Relaxed structures from a DFT study of one HF molecule in hydrogenated amorphous carbon (a-C:H) with 36% H (modelled as C96H54)

They can include metastable forms, forms that only their symmetry keeps from distorting, and reference structures, such as a clean host or a free molecule. Many lattices were held, and may come from another functional. Learned potentials proposed many of the starting structures, and made any amorphous part.

A cell of the film with one added HF (96 C, 1 F and 55 H atoms), relaxed in r2SCAN+rVV10:
152
Lattice="10.2548 -0.0977 -0.2893 -0.0942 10.4037 0.2877 -0.2813 0.2827 10.4784" pbc="T T T"
C 7.506 5.347 -0.028
C 7.953 1.732 0.381
C 5.552 1.974 0.392
C 8.149 3.059 0.378
H 2.394 8.943 0.442
C 4.829 5.099 0.5
H 1.794 6.595 0.507
C 6.395 10.155 0.551
H 4.331 9.366 0.655
H 10.151 0.421 0.818
C 3.099 1.229 0.789
H 0.85 4.399 0.893
C 4.543 1.005 1.094
H 4.487 5.95 1.088
C 5.031 9.966 1.242
H 7.381 7.695 1.337
H 8.122 9.329 1.325
C 7.733 5.13 1.448
C 0.512 3.632 1.584
C 4.847 4.011 1.585
C 8.257 0.936 1.654
C 2.498 2.028 1.671
C 8.183 3.719 1.72
H 4.975 7.29 1.693
C 7.413 10.063 1.668
C 9.747 0.506 1.837
C 1.142 2.476 1.831
C 5.724 2.772 1.769
H 9.504 8.798 1.823
H 1.332 8.699 2.024
C 9.64 3.747 2.289
C 3.747 3.923 2.348
C 7.081 7.404 2.349
H 2.976 4.692 2.389
C 4.744 1.741 2.455
C 7.416 5.932 2.478
C 5.546 7.687 2.539
C 7.057 2.96 2.591
C 5.342 9.228 2.595
C 9.835 9.433 2.649
H 9.772 4.735 2.739
H 3.018 7.614 2.673
C 0.382 1.647 2.833
C 3.448 2.519 2.801
H 1.653 10.137 2.904
C 7.678 1.603 2.988
C 1.078 9.203 2.961
C 6.759 9.666 2.957
C 9.973 2.652 3.326
C 7.566 8.45 3.439
H 3.425 9.901 3.408
H 1.06 1.121 3.505
C 6.698 0.507 3.631
C 5.116 0.829 3.619
C 2.829 7.747 3.74
C 4.465 9.818 3.703
C 7.151 5.303 3.831
C 5.158 6.933 3.787
C 9.013 8.83 3.824
H 1.286 4.171 3.889
H 9.52 7.861 3.947
C 8.756 2.081 3.993
C 6.918 3.737 3.963
C 1.721 8.436 4.063
C 5.82 5.864 4.249
C 3.097 2.256 4.269
H 7.15 8.034 4.355
H 9.124 1.221 4.534
C 0.833 3.432 4.558
C 4.05 7.489 4.612
C 8.36 5.497 4.735
C 5.647 3.655 4.785
C 4.279 1.47 4.89
C 8.085 3.14 4.873
H 8.83 6.469 4.851
C 2.012 2.571 5.029
C 4.621 8.964 4.973
C 8.959 4.354 5.091
C 5.136 4.883 5.059
C 9.182 9.488 5.249
C 6.817 10.235 5.255
C 5.326 2.404 5.475
C 1.323 8.572 5.5
C 5.994 9.202 5.546
C 0.152 4.258 5.703
H 0.94 7.556 5.719
C 3.624 0.452 5.8
H 0.661 5.226 5.8
C 3.68 6.646 5.83
C 4.093 5.361 5.922
C 0.156 9.389 6.065
C 8.047 10.197 6.133
C 3.856 9.421 6.191
H 9.603 1.412 6.268
C 6.271 1.981 6.322
C 7.686 2.476 6.297
C 8.574 1.178 6.525
C 1.945 2.041 6.473
C 2.515 8.72 6.518
C 2.555 0.688 6.558
H 0.276 3.748 6.66
H 3.726 4.721 6.726
H 6.102 1.098 6.92
H 0.925 2.031 6.851
C 6.163 8.667 6.931
C 2.858 7.278 6.954
H 6.186 7.566 6.975
H 2.482 2.745 7.136
H 1.933 6.705 7.1
H 8.755 7.579 7.162
C 7.517 9.317 7.366
C 8.03 3.372 7.48
C 4.81 9.263 7.483
C 0.502 9.559 7.473
H 8.599 1.022 7.604
H 9.096 3.538 7.623
C 1.985 9.774 7.553
H 5.046 10.283 7.798
C 8.61 8.385 7.902
H 4.561 6.676 8.101
H 7.283 10.029 8.166
C 3.647 7.229 8.297
H 6.152 3.652 8.379
C 7.227 3.822 8.451
C -0.284 9.112 8.469
C 4.009 8.662 8.633
H 8.246 7.909 8.821
C 2.698 9.491 8.893
H 6.354 1.539 9.121
H 3.641 4.565 9.131
H 5.609 5.538 9.105
H 3.012 10.456 9.304
F -0.037 2.07 9.461
H 8.855 4.583 9.539
C 2.923 6.587 9.453
H 4.609 8.668 9.549
C 7.792 4.355 9.748
H 9.479 2.16 9.753
C 0.285 9.145 9.86
C 3.347 5.223 9.961
C 1.799 8.798 9.955
H 4.82 2.917 10.122
C 5.749 5.888 10.131
H 7.779 6.498 10.075
H 5.622 6.976 10.077
C 2.033 7.324 10.131
C 6.408 1.447 10.208
H 6.307 9.668 10.271
H 0.133 10.154 10.27
H 2.313 1.154 10.375
H 2.514 4.743 10.479
H -0.265 8.453 10.513

A cell of the film with one added HF (96 C, 1 F and 55 H atoms), relaxed in r2SCAN+rVV10:
152
Lattice="10.2548 -0.0977 -0.2893 -0.0942 10.4037 0.2877 -0.2813 0.2827 10.4784" pbc="T T T"
C 7.509 5.338 -0.034
C 7.936 1.73 0.385
C 5.543 1.966 0.39
C 8.14 3.048 0.374
H 2.398 8.97 0.444
C 4.836 5.102 0.505
H 1.842 6.63 0.554
C 6.389 10.149 0.551
H 4.327 9.357 0.661
H 10.128 0.438 0.799
C 3.096 1.22 0.791
H 0.826 4.389 0.863
C 4.539 0.997 1.095
H 4.505 5.953 1.101
C 5.027 9.959 1.244
H 7.377 7.693 1.335
H 8.117 9.326 1.325
C 7.729 5.124 1.444
C 0.501 3.625 1.564
C 4.845 4.007 1.583
C 8.247 0.935 1.651
C 2.493 2.025 1.667
C 8.177 3.712 1.714
H 4.973 7.293 1.694
C 7.408 10.059 1.669
C 9.739 0.508 1.827
C 1.135 2.472 1.814
C 5.72 2.767 1.766
H 9.504 8.796 1.819
H 1.335 8.704 2.023
C 9.635 3.744 2.277
C 3.744 3.92 2.345
C 7.08 7.4 2.347
H 2.972 4.688 2.388
C 4.741 1.737 2.453
C 7.413 5.927 2.473
C 5.545 7.685 2.54
C 7.055 2.957 2.591
C 5.34 9.225 2.598
C 9.834 9.435 2.642
H 9.774 4.732 2.723
H 3.022 7.618 2.674
C 0.377 1.646 2.821
C 3.444 2.516 2.797
H 1.652 10.14 2.909
C 7.675 1.601 2.986
C 1.077 9.206 2.961
C 6.756 9.663 2.958
C 9.971 2.652 3.316
C 7.565 8.448 3.438
H 3.423 9.9 3.412
H 1.056 1.121 3.492
C 6.697 0.506 3.632
C 5.115 0.828 3.619
C 2.828 7.747 3.741
C 4.464 9.817 3.705
C 7.148 5.3 3.828
C 5.157 6.93 3.788
C 9.013 8.83 3.819
H 1.288 4.165 3.875
H 9.521 7.862 3.942
C 8.756 2.08 3.987
C 6.916 3.735 3.962
C 1.72 8.435 4.062
C 5.819 5.861 4.248
C 3.096 2.255 4.265
H 7.153 8.03 4.355
H 9.127 1.22 4.526
C 0.832 3.432 4.547
C 4.051 7.489 4.614
C 8.359 5.496 4.729
C 5.649 3.654 4.788
H 8.828 6.468 4.845
C 4.28 1.47 4.889
C 8.088 3.139 4.87
C 2.01 2.571 5.021
C 4.622 8.964 4.974
C 8.96 4.355 5.084
C 5.138 4.882 5.061
C 9.183 9.485 5.247
C 6.817 10.234 5.255
C 5.329 2.403 5.477
C 1.322 8.569 5.499
C 5.995 9.201 5.547
C 0.155 4.265 5.689
H 0.939 7.554 5.719
C 3.624 0.453 5.798
H 0.658 5.234 5.779
C 3.684 6.647 5.832
C 4.097 5.363 5.926
C 0.156 9.387 6.063
C 8.049 10.195 6.132
H 9.606 1.41 6.249
C 3.857 9.422 6.191
C 6.276 1.979 6.321
C 7.693 2.474 6.298
C 8.581 1.175 6.52
C 1.945 2.044 6.466
C 2.515 8.721 6.517
C 2.553 0.69 6.554
H 0.284 3.772 6.654
H 3.731 4.723 6.731
H 0.923 2.039 6.838
H 6.107 1.098 6.923
C 6.164 8.667 6.932
C 2.857 7.279 6.954
H 6.189 7.566 6.978
H 2.485 2.75 7.124
H 1.933 6.703 7.084
H 8.757 7.574 7.182
C 7.517 9.319 7.367
C 8.041 3.358 7.488
C 4.812 9.265 7.482
C 0.502 9.558 7.472
C 1.985 9.776 7.549
H 8.61 1.023 7.603
H 9.109 3.516 7.645
H 5.048 10.285 7.797
C 8.608 8.389 7.909
H 4.557 6.675 8.107
H 7.28 10.036 8.162
C 3.646 7.234 8.298
H 6.155 3.666 8.355
C 7.232 3.82 8.448
C -0.285 9.116 8.47
F 0.186 5.795 8.647
C 4.01 8.668 8.632
H 8.247 7.918 8.831
C 2.701 9.5 8.889
H 0.938 6.258 9.024
H 6.348 1.535 9.121
H 3.631 4.579 9.138
H 5.608 5.531 9.104
H 3.022 10.466 9.295
H 8.851 4.568 9.54
C 2.934 6.601 9.465
H 4.611 8.675 9.548
C 7.792 4.343 9.749
C 0.286 9.154 9.861
C 3.348 5.235 9.973
C 1.804 8.82 9.959
H 4.811 2.909 10.12
C 5.752 5.886 10.128
H 7.787 6.486 10.066
H 5.628 6.974 10.073
C 6.402 1.442 10.209
C 2.049 7.349 10.154
H 6.302 9.661 10.273
H 0.124 10.157 10.285
H 2.315 1.137 10.377
H 2.512 4.764 10.496
H -0.262 8.459 10.514

A cell of the film with one added HF (96 C, 1 F and 55 H atoms), relaxed in r2SCAN+rVV10:
152
Lattice="10.2548 -0.0977 -0.2893 -0.0942 10.4037 0.2877 -0.2813 0.2827 10.4784" pbc="T T T"
C 7.496 5.336 -0.035
C 7.934 1.733 0.387
C 5.545 1.968 0.392
C 8.148 3.049 0.374
H 2.406 8.948 0.441
C 4.82 5.098 0.502
H 1.767 6.614 0.49
C 6.39 10.15 0.55
H 4.327 9.359 0.659
H 10.131 0.439 0.801
C 3.098 1.221 0.793
H 0.843 4.413 0.905
C 4.54 0.998 1.096
H 4.485 5.951 1.091
C 5.028 9.96 1.243
H 7.372 7.695 1.334
H 8.124 9.328 1.325
C 7.722 5.118 1.444
F 10.073 6.65 1.461
C 0.508 3.631 1.579
C 4.841 4.008 1.584
C 8.249 0.936 1.652
C 2.496 2.026 1.67
C 8.181 3.707 1.718
H 9.242 6.221 1.7
H 4.97 7.289 1.695
C 7.411 10.059 1.667
C 9.741 0.512 1.828
C 1.138 2.474 1.822
C 5.72 2.769 1.767
H 9.515 8.807 1.819
H 1.326 8.698 2.024
C 9.637 3.735 2.289
C 3.742 3.92 2.349
C 7.075 7.403 2.347
H 2.969 4.687 2.389
C 4.743 1.737 2.454
C 7.404 5.927 2.478
C 5.541 7.685 2.54
C 7.054 2.957 2.593
C 5.341 9.226 2.597
C 9.837 9.443 2.642
H 3.012 7.604 2.67
C 0.38 1.644 2.824
C 3.446 2.515 2.8
H 9.784 4.706 2.763
H 1.657 10.141 2.902
C 7.675 1.6 2.988
C 1.079 9.209 2.958
C 6.758 9.662 2.957
C 9.973 2.642 3.322
C 7.568 8.448 3.438
H 3.425 9.897 3.413
H 1.059 1.113 3.492
C 6.699 0.504 3.631
C 5.118 0.827 3.619
C 2.827 7.747 3.736
C 4.466 9.816 3.704
C 7.152 5.299 3.835
C 5.157 6.931 3.788
C 9.017 8.832 3.816
H 1.287 4.161 3.879
H 9.531 7.866 3.932
C 8.756 2.074 3.99
C 6.919 3.734 3.965
C 1.724 8.441 4.058
C 5.819 5.862 4.25
C 3.1 2.253 4.268
H 7.155 8.03 4.354
H 9.122 1.212 4.529
C 0.835 3.426 4.551
C 4.049 7.488 4.611
C 8.366 5.496 4.731
C 5.651 3.654 4.79
H 8.837 6.467 4.842
C 4.285 1.469 4.89
C 8.091 3.137 4.873
C 2.015 2.568 5.026
C 4.625 8.962 4.973
C 8.963 4.352 5.087
C 5.137 4.881 5.061
C 9.186 9.481 5.247
C 6.82 10.232 5.255
C 5.333 2.402 5.477
C 1.328 8.572 5.495
C 5.999 9.198 5.547
C 0.158 4.26 5.693
H 0.947 7.556 5.711
C 3.631 0.452 5.799
H 0.666 5.228 5.78
C 3.681 6.646 5.83
C 4.095 5.362 5.924
C 0.161 9.385 6.061
C 8.052 10.192 6.132
H 9.61 1.406 6.249
C 3.861 9.42 6.19
C 6.279 1.978 6.323
C 7.697 2.47 6.3
C 8.585 1.171 6.52
C 1.953 2.042 6.47
C 2.519 8.721 6.515
C 2.561 0.688 6.555
H 0.285 3.757 6.654
H 3.73 4.723 6.73
H 0.931 2.033 6.844
H 6.11 1.095 6.922
C 6.168 8.664 6.931
C 2.86 7.28 6.954
H 6.193 7.563 6.978
H 2.493 2.747 7.128
H 1.934 6.709 7.1
H 8.765 7.582 7.191
C 7.52 9.318 7.368
C 8.048 3.351 7.492
C 4.816 9.262 7.481
C 0.507 9.564 7.468
C 1.991 9.777 7.548
H 8.615 1.018 7.603
H 9.119 3.486 7.655
H 5.053 10.281 7.797
C 8.617 8.399 7.918
H 4.56 6.675 8.104
H 7.278 10.037 8.161
C 3.647 7.231 8.298
H 6.164 3.68 8.354
C 7.242 3.824 8.448
C -0.278 9.136 8.472
C 4.014 8.664 8.63
H 8.259 7.938 8.847
C 2.707 9.497 8.888
H 6.349 1.537 9.121
H 3.617 4.565 9.141
H 5.597 5.514 9.106
H 3.028 10.464 9.294
H 8.861 4.585 9.548
C 2.915 6.598 9.453
H 4.613 8.669 9.547
C 7.799 4.348 9.75
C 0.3 9.197 9.858
C 3.332 5.232 9.968
C 1.805 8.815 9.95
H 4.812 2.911 10.121
C 5.737 5.875 10.127
H 7.767 6.491 10.075
H 5.612 6.962 10.06
C 2.022 7.336 10.125
C 6.403 1.443 10.208
H 0.182 10.223 10.242
H 6.303 9.663 10.271
H 2.316 1.132 10.382
H 2.496 4.765 10.494
H -0.258 8.546 10.54

A cell of the film with one added HF (96 C, 1 F and 55 H atoms), relaxed in r2SCAN+rVV10:
152
Lattice="10.2548 -0.0977 -0.2893 -0.0942 10.4037 0.2877 -0.2813 0.2827 10.4784" pbc="T T T"
C 7.532 5.37 -0.036
H 2.801 4.544 0.055
C 7.954 1.765 0.381
C 5.571 2.005 0.4
C 8.171 3.081 0.37
H 2.406 9.019 0.432
C 4.854 5.134 0.506
H 1.812 6.67 0.527
C 6.405 10.183 0.544
H 4.34 9.396 0.653
H 10.142 0.467 0.79
C 3.121 1.26 0.781
H 0.867 4.436 0.882
C 4.561 1.034 1.092
H 4.543 5.99 1.102
C 5.043 9.993 1.238
H 7.385 7.718 1.328
H 8.132 9.357 1.317
C 7.746 5.152 1.442
C 8.264 0.966 1.647
C 0.526 3.662 1.564
C 4.869 4.04 1.585
C 2.515 2.059 1.66
C 8.199 3.742 1.712
H 4.981 7.318 1.696
C 7.424 10.091 1.661
C 9.755 0.538 1.818
C 1.156 2.505 1.807
C 5.744 2.798 1.772
H 9.519 8.828 1.806
H 1.347 8.721 2.014
C 9.655 3.777 2.273
C 3.766 3.953 2.344
C 7.091 7.427 2.341
H 2.993 4.719 2.38
C 4.76 1.769 2.452
C 7.428 5.955 2.471
C 5.557 7.712 2.538
C 7.075 2.986 2.592
C 5.355 9.254 2.591
C 9.85 9.464 2.631
H 9.793 4.764 2.723
H 3.039 7.638 2.666
C 0.394 1.676 2.809
C 3.464 2.549 2.792
C 1.093 9.229 2.948
H 1.671 10.161 2.888
C 7.694 1.628 2.985
C 6.772 9.691 2.95
C 9.99 2.682 3.307
C 7.58 8.475 3.428
H 3.438 9.928 3.404
H 1.074 1.148 3.48
C 6.714 0.531 3.627
C 5.131 0.854 3.613
C 2.844 7.77 3.732
C 4.478 9.843 3.698
C 7.166 5.328 3.828
C 5.174 6.958 3.788
C 9.028 8.854 3.806
H 1.308 4.198 3.861
H 9.537 7.886 3.923
C 8.778 2.107 3.983
C 6.937 3.762 3.962
C 1.736 8.46 4.052
C 3.112 2.283 4.255
C 5.837 5.89 4.252
H 7.169 8.058 4.346
H 9.154 1.248 4.522
C 0.852 3.463 4.53
C 4.063 7.513 4.611
C 8.38 5.523 4.726
C 5.664 3.682 4.783
H 8.851 6.494 4.835
C 4.289 1.492 4.879
C 8.11 3.165 4.868
C 2.018 2.592 5.002
C 4.632 8.989 4.968
C 8.981 4.382 5.083
C 5.15 4.909 5.06
C 9.196 9.5 5.237
C 6.831 10.251 5.247
C 5.347 2.422 5.458
C 1.337 8.586 5.489
C 6.004 9.222 5.54
C 0.179 4.291 5.68
H 0.961 7.568 5.704
C 3.627 0.476 5.786
H 0.685 5.261 5.766
C 3.693 6.672 5.831
C 4.105 5.387 5.924
C 0.167 9.396 6.054
C 8.06 10.207 6.124
H 9.611 1.416 6.248
C 3.868 9.446 6.186
C 6.302 1.991 6.304
C 7.717 2.492 6.293
C 1.888 2.029 6.42
C 2.543 0.705 6.526
C 8.588 1.183 6.515
C 2.526 8.74 6.511
H 0.316 3.786 6.638
H 0.841 1.954 6.697
H 3.735 4.752 6.73
H 6.142 1.085 6.871
C 6.172 8.687 6.925
C 2.871 7.303 6.957
H 6.188 7.586 6.972
H 2.321 2.736 7.142
H 1.947 6.728 7.102
H 8.767 7.592 7.173
H 4.786 2.62 7.322
C 7.527 9.332 7.36
C 8.079 3.366 7.49
C 4.822 9.293 7.476
C 0.511 9.571 7.461
C 1.992 9.796 7.536
H 8.613 1.032 7.598
H 9.154 3.474 7.648
H 5.06 10.312 7.792
C 8.62 8.405 7.904
F 4.226 2.733 8.103
H 4.569 6.706 8.117
H 7.292 10.048 8.156
C 3.656 7.265 8.304
H 6.209 3.75 8.369
C 7.287 3.863 8.446
C -0.275 9.14 8.463
C 4.019 8.7 8.628
H 8.257 7.94 8.829
C 2.71 9.536 8.878
H 6.352 1.579 9.122
H 5.62 5.513 9.103
H 3.613 4.605 9.166
H 3.031 10.508 9.269
C 2.933 6.641 9.472
H 4.618 8.713 9.544
H 8.908 4.615 9.556
C 7.843 4.385 9.747
C 0.297 9.205 9.852
C 3.35 5.279 9.988
H 5.639 6.98 10.03
C 1.812 8.861 9.951
H 4.847 2.949 10.135
C 5.769 5.894 10.116
H 7.797 6.53 10.077
C 2.047 7.389 10.144
C 6.42 1.478 10.207
H 6.317 9.696 10.265
H 0.142 10.22 10.25
H 2.349 1.187 10.359
H -0.252 8.529 10.523

A cell of the film with one added HF (96 C, 1 F and 55 H atoms), relaxed in r2SCAN+rVV10:
152
Lattice="10.2548 -0.0977 -0.2893 -0.0942 10.4037 0.2877 -0.2813 0.2827 10.4784" pbc="T T T"
C 7.482 5.302 -0.049
C 7.915 1.703 0.389
C 5.523 1.947 0.388
C 8.133 3.018 0.382
H 2.38 8.956 0.448
C 4.809 5.082 0.496
H 1.75 6.613 0.501
C 6.366 10.126 0.555
H 4.303 9.338 0.666
H 10.105 0.41 0.802
C 3.076 1.203 0.79
H 0.826 4.384 0.881
C 4.518 0.98 1.094
H 4.502 5.942 1.089
C 5.004 9.941 1.248
H 7.348 7.679 1.336
H 8.096 9.302 1.329
C 7.703 5.102 1.434
C 0.484 3.611 1.563
C 4.82 3.99 1.575
C 8.225 0.911 1.653
C 2.473 2.009 1.664
C 8.158 3.692 1.716
H 4.942 7.276 1.702
C 7.386 10.035 1.671
C 9.717 0.486 1.829
C 1.114 2.454 1.81
C 5.698 2.752 1.761
H 9.48 8.774 1.826
H 1.309 8.674 2.032
C 9.616 3.729 2.275
C 3.721 3.905 2.34
C 7.052 7.382 2.347
H 2.951 4.675 2.381
C 4.719 1.723 2.45
C 7.384 5.907 2.462
C 5.518 7.669 2.545
C 7.032 2.939 2.588
C 5.316 9.209 2.602
C 9.811 9.414 2.649
H 9.755 4.717 2.72
H 2.998 7.598 2.685
C 0.356 1.628 2.816
C 3.422 2.502 2.793
H 1.629 10.116 2.905
C 7.652 1.582 2.981
C 1.054 9.182 2.966
C 6.733 9.644 2.961
C 9.951 2.635 3.311
C 7.54 8.427 3.445
H 3.4 9.887 3.414
H 1.038 1.104 3.487
C 6.676 0.492 3.627
C 5.094 0.816 3.617
C 4.441 9.805 3.707
C 7.124 5.279 3.82
C 5.137 6.918 3.795
C 2.809 7.734 3.752
C 8.989 8.81 3.826
H 1.27 4.147 3.861
H 9.499 7.843 3.948
C 8.736 2.06 3.979
C 6.893 3.715 3.959
C 1.699 8.42 4.072
C 5.798 5.846 4.25
C 3.077 2.246 4.262
H 7.124 8.012 4.362
H 9.106 1.196 4.511
C 0.815 3.418 4.537
C 4.033 7.479 4.624
C 8.345 5.473 4.703
C 5.627 3.64 4.791
H 8.808 6.446 4.826
C 4.257 1.461 4.887
C 8.07 3.118 4.864
C 1.991 2.563 5.018
C 4.6 8.959 4.982
C 8.942 4.335 5.071
C 5.116 4.869 5.064
C 9.158 9.466 5.253
C 6.797 10.232 5.253
C 5.31 2.388 5.477
C 1.3 8.559 5.508
C 5.967 9.211 5.559
C 0.14 4.257 5.674
H 0.639 5.231 5.746
H 0.92 7.543 5.732
C 3.592 0.447 5.79
C 3.667 6.639 5.843
C 4.079 5.354 5.933
C 0.133 9.376 6.07
C 8.028 10.186 6.13
H 9.597 1.399 6.21
C 3.827 9.421 6.193
C 6.259 1.953 6.316
C 7.678 2.441 6.286
C 8.579 1.157 6.504
C 1.926 2.043 6.465
C 2.492 8.715 6.523
C 2.526 0.686 6.551
H 0.283 3.768 6.639
H 3.718 4.717 6.743
H 0.905 2.043 6.841
H 6.09 1.069 6.911
C 2.844 7.276 6.966
H 6.114 7.619 7.007
C 6.121 8.705 6.95
H 2.474 2.747 7.118
H 1.921 6.7 7.114
F 7.085 6.037 7.191
H 8.732 7.613 7.204
H 7.339 5.113 7.26
C 7.484 9.339 7.379
C 8.036 3.302 7.486
C 4.776 9.297 7.493
C 0.479 9.564 7.476
H 8.635 1.006 7.586
H 9.104 3.486 7.62
C 1.961 9.774 7.553
H 4.978 10.323 7.809
C 8.584 8.423 7.932
H 4.552 6.692 8.12
C 9.943 9.054 8.194
H 7.255 10.072 8.163
C 3.632 7.241 8.309
H 6.161 3.547 8.4
C 7.235 3.722 8.479
C 3.985 8.679 8.639
H 8.223 7.952 8.854
C 2.674 9.503 8.896
H 6.327 1.496 9.123
H 3.575 4.568 9.144
H 5.573 5.451 9.09
H 2.991 10.472 9.299
H 8.849 4.539 9.541
C 2.899 6.605 9.465
H 4.588 8.687 9.554
C 7.79 4.303 9.754
C 0.27 9.194 9.87
C 3.307 5.237 9.975
H 7.75 6.451 10.041
H 5.602 6.916 10.009
C 1.776 8.82 9.96
H 4.79 2.888 10.116
C 5.723 5.83 10.103
C 2 7.342 10.132
C 6.382 1.416 10.211
H 6.278 9.638 10.277
H 0.139 10.208 10.279
H 2.294 1.116 10.378
H 2.472 4.778 10.509
H -0.293 8.525 10.536

A cell of the film with one added HF (96 C, 1 F and 55 H atoms), relaxed in r2SCAN+rVV10:
152
Lattice="10.7473 0.3536 -0.4012 0.3643 10.5451 0.0131 -0.4098 0.0125 10.3852" pbc="T T T"
C 9.971 5.809 -0.063
H 1.187 2.851 0.002
C 7.704 5.817 0.246
C 3.367 7.913 0.173
C 0.417 7.994 0.198
C 9.773 10.345 0.173
H 3.517 2.217 0.31
H 5.829 2.457 0.32
C 6.387 5.501 0.254
C 8.067 8.333 0.373
H 1.204 4.965 0.465
H 10.544 1.604 0.577
H 3.824 3.923 0.629
H 2.617 6.013 0.736
C 10.29 8.079 0.754
C 6.654 8.755 0.781
C 5.447 6.587 0.881
C 9.717 1.037 1.024
H 8.84 1.7 0.983
C 8.262 6.943 1.039
C 9.252 9.123 0.991
C 9.777 6.729 1.127
H 3.237 8.24 1.21
H 6.681 9.73 1.284
H 4.634 6.091 1.42
C 6.187 7.626 1.778
H 4.2 1.322 2.207
C 7.509 7.116 2.299
C 8.88 9.341 2.433
C 10 0.803 2.527
C 10.304 6.294 2.475
H 1.648 1.841 2.577
H 3.533 3.692 2.717
H 0.362 5.21 2.812
H 4.87 9.082 2.787
H 7.415 6.197 2.889
H 9.821 1.773 3.008
C 5.524 8.235 3.028
H 5.831 2.82 3.142
C 9.334 10.39 3.139
C 1.768 0.945 3.198
H 10.592 3.863 3.222
C 8.03 8.249 3.164
C 0.709 0.126 3.337
C 4.376 1.23 3.287
H 5.102 0.422 3.42
H 4.443 5.802 3.355
H 8.043 3.797 3.473
H 7.78 2.016 3.566
H 4.914 7.524 3.593
C 3.948 3.668 3.733
C 9.998 6.716 3.734
C 4.995 2.541 3.796
C 6.73 8.67 3.843
C 3.05 0.896 4.026
C 4.654 4.957 3.997
H 1.198 9.781 3.974
H 1.861 3.337 4.121
C 10.08 3.933 4.171
C 9.055 7.773 4.16
C 8.735 3.918 4.297
C 7.684 1.379 4.429
C 8.644 10.729 4.418
H 3.481 10.435 4.483
C 2.78 3.327 4.719
C 10.693 6.159 4.905
C 5.567 5.027 4.966
H 6.147 5.936 5.139
C 6.814 9.204 5.054
C 2.937 1.89 5.241
C 5.455 2.466 5.261
H 2.255 5.286 5.262
C 9.199 8.513 5.287
H 0.815 1.47 5.386
C 10.651 4.638 5.382
C 6.752 1.657 5.533
C 8.203 9.655 5.491
C 8.352 4.202 5.67
H 5.95 9.381 5.693
H 6.374 0.683 5.783
C 2.478 4.368 5.815
H 0.452 8.846 5.792
C 5.74 3.873 5.899
C 1.691 1.505 6.043
C 10.56 8.491 5.955
C 4.273 1.831 6.075
C 0.305 6.713 6.229
H 4.461 0.764 6.269
C 9.471 4.571 6.341
H 10.098 10.803 6.317
H 1.821 0.5 6.477
C 7.172 3.787 6.515
C 1.21 3.963 6.574
H 3.668 5.853 6.714
C 7.379 2.266 6.888
C 3.458 4.811 6.95
C 8.211 10.092 7.035
C 1.504 2.509 7.135
H 5.276 6.661 7.125
F 3.301 8.656 7.106
C 4.762 4.036 7.152
H 7.394 5.746 7.242
C 8.87 1.832 7.329
C 9.542 10.865 7.261
C 4.242 2.584 7.44
C 0.775 6.291 7.476
H 8.297 9.115 7.522
C 9.835 2.721 7.664
C 7.16 4.761 7.671
H 3.213 7.912 7.697
C 9.625 4.25 7.816
C 1.165 4.919 7.792
C 7.07 10.757 7.82
C 6.477 1.544 7.927
C -0.006 8.426 7.863
C 2.812 2.466 7.986
C 5.7 4.816 8.202
C 5.355 6.315 8.162
C 10.377 9.89 8.161
C 0.54 2.111 8.304
C 2.608 4.838 8.303
H 2.776 1.446 8.406
C 0.563 7.23 8.426
H 6.434 10.079 8.37
H 0.744 1.066 8.569
C 5.147 2.012 8.575
C 8.308 4.433 8.636
H 6.219 6.853 8.56
H 4.7 1.066 8.915
C 0.216 4.403 8.897
H 8.12 3.423 9.024
C 4.175 6.665 8.99
C 2.525 3.448 9.08
C 3 6.024 9.112
H 5.78 8.699 9.053
C 0.998 3.154 9.352
C 5.734 4.301 9.665
H 7.802 8.299 9.671
C 10.575 9.823 9.689
H 6.709 3.848 9.77
C 8.408 5.317 9.84
C 4.95 2.99 9.855
C 0.714 6.886 9.853
H 2.638 8.745 9.898
H 8.569 10.656 9.865
C 5.26 8.761 10.009
H 4.646 9.668 9.975
C 0.12 5.397 10.09
C 3.467 3.163 10.234
C 2.19 6.67 10.229
C 4.377 7.544 10.181
H 0.711 10.082 10.346
